Relaxed crystal structures

CaPt4B (P6/mmm), relaxed in r2SCAN:
{"group": "P6/mmm", "cell": {"a": 5.453, "c": 7.551}, "sites": [["Ca", "1a", 0, 0, 0], ["Ca", "1b", 0, 0, 0.5], ["Pt", "2c", "1/3", "2/3", 0], ["Pt", "6i", 0.5, 0, 0.3019], ["B", "2d", "1/3", "2/3", 0.5]]}

Na3Pt13B2 (P6/mmm), relaxed in r2SCAN:
{"group": "P6/mmm", "cell": {"a": 5.421, "c": 11.741}, "sites": [["Na", "1b", 0, 0, 0.5], ["Na", "2e", 0, 0, 0.1691], ["Pt", "3f", 0.5, 0, 0], ["Pt", "4h", "1/3", "2/3", 0.1823], ["Pt", "6i", 0.5, 0, 0.3738], ["B", "2d", "1/3", "2/3", 0.5]]}

Rh2Pt5B (P3m1), relaxed in r2SCAN:
{"group": "P3m1", "cell": {"a": 2.771, "c": 16.694}, "sites": [["B", "1b", "1/3", "2/3", 0], ["Rh", "1a", 0, 0, 0.0838], ["Pt", "1b", "1/3", "2/3", 0.2231], ["Pt", "1c", "2/3", "1/3", 0.3616], ["Pt", "1a", 0, 0, 0.4992], ["Pt", "1b", "1/3", "2/3", 0.6369], ["Pt", "1c", "2/3", "1/3", 0.7757], ["Rh", "1a", 0, 0, 0.9156]]}

Rh2Pt7B (P63/mmc), relaxed in r2SCAN:
{"group": "P6_3/mmc", "cell": {"a": 2.785, "c": 42.208}, "sites": [["Pt", "2a", 0, 0, 0], ["Pt", "4f", "1/3", "2/3", 0.0539], ["Pt", "4f", "2/3", "1/3", 0.1078], ["Pt", "4e", 0, 0, 0.1621], ["Rh", "4f", "1/3", "2/3", 0.2169], ["B", "2b", 0, 0, 0.25]]}

Rh2Pt6B (P63/mmc), relaxed in r2SCAN:
{"group": "P6_3/mmc", "cell": {"a": 2.776, "c": 37.872}, "sites": [["Pt", "4f", "1/3", "2/3", 0.0301], ["Pt", "4e", 0, 0, 0.0905], ["Pt", "4f", "2/3", "1/3", 0.1514], ["Rh", "4f", "1/3", "2/3", 0.213], ["B", "2b", 0, 0, 0.25]]}

Rh11Pt7B2 (Pm), relaxed in r2SCAN:
{"group": "Pm", "cell": {"a": 4.758, "b": 2.748, "c": 20.891, "beta": 94.3}, "sites": [["B", "1a", 0.3333, 0, 0], ["B", "1b", 0.8317, 0.5, 0.0004], ["Rh", "1a", 0.0218, 0, 0.0682], ["Rh", "1b", 0.5215, 0.5, 0.0679], ["Pt", "1a", 0.3904, 0, 0.1786], ["Rh", "1b", 0.8929, 0.5, 0.1786], ["Pt", "1a", 0.7607, 0, 0.2855], ["Rh", "1b", 0.2605, 0.5, 0.2855], ["Pt", "1a", 0.1299, 0, 0.3925], ["Rh", "1b", 0.6298, 0.5, 0.3925], ["Pt", "1a", 0.4983, 0, 0.4995], ["Rh", "1b", -0.0016, 0.5, 0.4995], ["Pt", "1a", 0.8672, 0, 0.6064], ["Rh", "1b", 0.3673, 0.5, 0.6064], ["Pt", "1a", 0.2365, 0, 0.7134], ["Rh", "1b", 0.7365, 0.5, 0.7133], ["Pt", "1a", 0.6074, 0, 0.8205], ["Rh", "1b", 0.1046, 0.5, 0.8202], ["Rh", "1a", 0.9776, 0, 0.9316], ["Rh", "1b", 0.4763, 0.5, 0.9317]]}
